Relaxed structures from a DFT study of atomic P adsorbed on Ni/Si-terminated NiSi(111)

They can include metastable forms and reference structures, such as a clean host or a free molecule. Learned potentials proposed many of the starting structures, and made any amorphous part.

A slab (Ni42PSi48), relaxed in rev-vdW-DF2 with the first 51 atoms held:
91
Lattice="12.2077 0 0 -3.6401 9.4845 0 0 0 22.5" pbc="T T F"
Si 10.925 0.632 6
Si 5.643 3.794 6
Si 0.36 6.955 6
Ni 10.224 2.833 6.214
Ni 4.942 5.995 6.214
Ni -0.341 9.156 6.214
Si 5.426 0.475 6.349
Si 0.144 3.637 6.349
Si 7.069 6.798 6.349
Si 1.746 1.488 6.425
Si 8.671 4.65 6.425
Si 3.389 7.811 6.425
Ni 3.874 2.291 6.56
Ni -1.409 5.453 6.56
Ni 5.516 8.614 6.56
Si 8.455 1.331 6.774
Si 3.172 4.492 6.774
Si -2.11 7.654 6.774
Ni 6.365 2.25 7.511
Ni 1.083 5.412 7.511
Ni 8.008 8.573 7.511
Ni -0.119 1.743 7.78
Ni 6.806 4.905 7.78
Ni 1.523 8.066 7.78
Si 9.998 2.662 8.517
Si 4.716 5.824 8.517
Si -0.567 8.985 8.517
Ni 2.372 1.702 8.731
Ni 9.297 4.863 8.731
Ni 4.015 8.025 8.731
Si 6.102 0.357 8.942
Si 4.499 2.505 8.866
Si 0.82 3.518 8.942
Si -0.783 5.667 8.866
Si 7.745 6.68 8.942
Si 6.142 8.828 8.866
Ni 8.229 1.16 9.077
Ni 2.947 4.321 9.077
Ni -2.336 7.483 9.077
Si 0.603 0.2 9.291
Si 7.528 3.361 9.291
Si 2.246 6.522 9.291
Ni 10.721 1.119 10.028
Ni 5.438 4.28 10.028
Ni 0.156 7.441 10.028
Ni 4.236 0.612 10.297
Ni -1.046 3.773 10.297
Ni 5.879 6.934 10.297
Si 2.147 1.531 11.033
Si 9.072 4.692 11.033
Si 3.789 7.854 11.033
Ni 1.442 3.721 11.214
Ni 8.374 6.865 11.223
Ni 6.706 0.567 11.298
Si 8.849 1.35 11.417
Si 3.579 4.486 11.421
Si -1.697 7.666 11.417
Si 6.848 8.69 11.444
Si 5.181 2.368 11.512
Si -0.116 5.525 11.503
Ni 0.394 0.006 11.574
Ni 7.312 3.179 11.572
Ni 2.023 6.326 11.579
Si -0.304 2.234 11.794
Si 6.592 5.391 11.786
Si 1.303 8.532 11.788
Ni 4.466 6.285 12.535
Ni -0.799 9.471 12.542
Ni 9.766 3.147 12.57
Ni 4.956 8.88 12.75
Ni 3.299 2.609 12.891
Ni -2.004 5.8 12.865
Si 1.254 3.456 13.622
Si 8.173 6.644 13.628
Si 6.615 0.176 13.732
Ni 5.823 2.513 13.746
Ni 0.41 5.692 13.742
Ni 7.359 8.868 13.699
Si 0.928 0.067 13.942
Si 7.921 3.553 13.88
Si 9.515 1.184 13.981
Ni -0.51 1.882 13.986
Si 4.194 4.404 14.044
Ni 6.344 5.125 13.984
Si 2.549 6.341 13.951
Ni 1.147 8.187 13.998
Si -1.075 7.591 14.051
Si 4.213 0.903 14.195
Si 5.798 7.306 14.225
Si -1.114 4.075 14.284
P 7.629 1.676 15.264

A slab (Ni42PSi48), relaxed in rev-vdW-DF2 with the first 51 atoms held:
91
Lattice="12.2077 0 0 -3.6401 9.4845 0 0 0 22.5" pbc="T T F"
Si 10.925 0.632 6
Si 5.643 3.794 6
Si 0.36 6.955 6
Ni 10.224 2.833 6.214
Ni 4.942 5.995 6.214
Ni -0.341 9.156 6.214
Si 5.426 0.475 6.349
Si 0.144 3.637 6.349
Si 7.069 6.798 6.349
Si 1.746 1.488 6.425
Si 8.671 4.65 6.425
Si 3.389 7.811 6.425
Ni 3.874 2.291 6.56
Ni -1.409 5.453 6.56
Ni 5.516 8.614 6.56
Si 8.455 1.331 6.774
Si 3.172 4.492 6.774
Si -2.11 7.654 6.774
Ni 6.365 2.25 7.511
Ni 1.083 5.412 7.511
Ni 8.008 8.573 7.511
Ni -0.119 1.743 7.78
Ni 6.806 4.905 7.78
Ni 1.523 8.066 7.78
Si 9.998 2.662 8.517
Si 4.716 5.824 8.517
Si -0.567 8.985 8.517
Ni 2.372 1.702 8.731
Ni 9.297 4.863 8.731
Ni 4.015 8.025 8.731
Si 6.102 0.357 8.942
Si 4.499 2.505 8.866
Si 0.82 3.518 8.942
Si -0.783 5.667 8.866
Si 7.745 6.68 8.942
Si 6.142 8.828 8.866
Ni 8.229 1.16 9.077
Ni 2.947 4.321 9.077
Ni -2.336 7.483 9.077
Si 0.603 0.2 9.291
Si 7.528 3.361 9.291
Si 2.246 6.522 9.291
Ni 10.721 1.119 10.028
Ni 5.438 4.28 10.028
Ni 0.156 7.441 10.028
Ni 4.236 0.612 10.297
Ni -1.046 3.773 10.297
Ni 5.879 6.934 10.297
Si 2.147 1.531 11.033
Si 9.072 4.692 11.033
Si 3.789 7.854 11.033
Ni 6.724 0.564 11.228
Ni 1.442 3.723 11.239
Ni 8.373 6.874 11.216
Si 8.852 1.318 11.398
Si 3.577 4.514 11.414
Si -1.705 7.673 11.424
Si 5.183 2.371 11.484
Si -0.128 5.528 11.492
Si 6.813 8.688 11.491
Ni 0.38 0.001 11.572
Ni 7.323 3.187 11.602
Ni 2.007 6.331 11.58
Si -0.285 2.219 11.788
Si 6.598 5.394 11.806
Si 1.324 8.552 11.789
Ni 9.82 3.087 12.455
Ni 4.478 6.31 12.539
Ni -0.794 9.475 12.547
Ni 3.31 2.62 12.855
Ni -2.034 5.75 12.873
Ni 4.93 8.94 12.857
Si 6.543 0.257 13.623
Si 1.277 3.436 13.64
Si 8.156 6.758 13.562
Ni 5.73 2.527 13.727
Ni 0.421 5.666 13.716
Ni 7.341 8.882 13.757
Si 0.931 0.064 13.941
Si 2.571 6.352 13.934
Si 9.497 1.255 14.024
Ni -0.516 1.895 13.992
Si 7.89 3.088 13.962
Ni 6.412 5.05 14.004
Si -1.048 7.596 14.026
Ni 1.153 8.179 13.979
Si 4.221 4.409 14.051
Si 4.2 0.907 14.242
Si -1.129 4.082 14.291
Si 5.76 7.257 14.289
P 8.85 4.981 14.916

A slab (Ni42PSi48), relaxed in rev-vdW-DF2 with the first 51 atoms held:
91
Lattice="12.2077 0 0 -3.6401 9.4845 0 0 0 22.5" pbc="T T F"
Si 10.925 0.632 6
Si 5.643 3.794 6
Si 0.36 6.955 6
Ni 10.224 2.833 6.214
Ni 4.942 5.995 6.214
Ni -0.341 9.156 6.214
Si 5.426 0.475 6.349
Si 0.144 3.637 6.349
Si 7.069 6.798 6.349
Si 1.746 1.488 6.425
Si 8.671 4.65 6.425
Si 3.389 7.811 6.425
Ni 3.874 2.291 6.56
Ni -1.409 5.453 6.56
Ni 5.516 8.614 6.56
Si 8.455 1.331 6.774
Si 3.172 4.492 6.774
Si -2.11 7.654 6.774
Ni 6.365 2.25 7.511
Ni 1.083 5.412 7.511
Ni 8.008 8.573 7.511
Ni -0.119 1.743 7.78
Ni 6.806 4.905 7.78
Ni 1.523 8.066 7.78
Si 9.998 2.662 8.517
Si 4.716 5.824 8.517
Si -0.567 8.985 8.517
Ni 2.372 1.702 8.731
Ni 9.297 4.863 8.731
Ni 4.015 8.025 8.731
Si 6.102 0.357 8.942
Si 4.499 2.505 8.866
Si 0.82 3.518 8.942
Si -0.783 5.667 8.866
Si 7.745 6.68 8.942
Si 6.142 8.828 8.866
Ni 8.229 1.16 9.077
Ni 2.947 4.321 9.077
Ni -2.336 7.483 9.077
Si 0.603 0.2 9.291
Si 7.528 3.361 9.291
Si 2.246 6.522 9.291
Ni 10.721 1.119 10.028
Ni 5.438 4.28 10.028
Ni 0.156 7.441 10.028
Ni 4.236 0.612 10.297
Ni -1.046 3.773 10.297
Ni 5.879 6.934 10.297
Si 2.147 1.531 11.033
Si 9.072 4.692 11.033
Si 3.789 7.854 11.033
Ni 6.72 0.549 11.245
Ni 1.433 3.718 11.23
Ni 8.359 6.889 11.253
Si 8.866 1.331 11.419
Si 3.559 4.471 11.402
Si -1.704 7.663 11.42
Si 5.169 2.361 11.459
Si -0.102 5.528 11.501
Si 6.817 8.698 11.485
Ni 0.375 0.003 11.595
Ni 7.327 3.152 11.568
Ni 2.042 6.328 11.587
Si -0.304 2.229 11.796
Si 6.622 5.38 11.758
Si 1.293 8.549 11.789
Ni 9.794 3.13 12.532
Ni 4.472 6.244 12.475
Ni -0.823 9.461 12.563
Ni 4.923 8.903 12.832
Ni 3.298 2.61 12.894
Ni -1.98 5.766 12.869
Si 6.541 0.195 13.631
Ni 5.787 2.453 13.666
Si 1.301 3.454 13.656
Ni 0.509 5.693 13.733
Si 8.195 6.619 13.676
Ni 7.307 8.787 13.776
Si 4.381 4.312 13.936
Ni 6.563 4.947 13.923
Si 9.523 1.206 14.011
Ni -0.488 1.843 13.982
Si 7.918 3.087 13.961
Si 2.618 6.628 13.966
Ni 1.058 8.235 13.986
Si -2.754 9.478 13.963
Si -1.101 7.547 14.05
Si 4.195 0.936 14.249
Si -1.037 4.064 14.222
Si 5.722 7.157 14.21
P 4.163 5.97 15.586
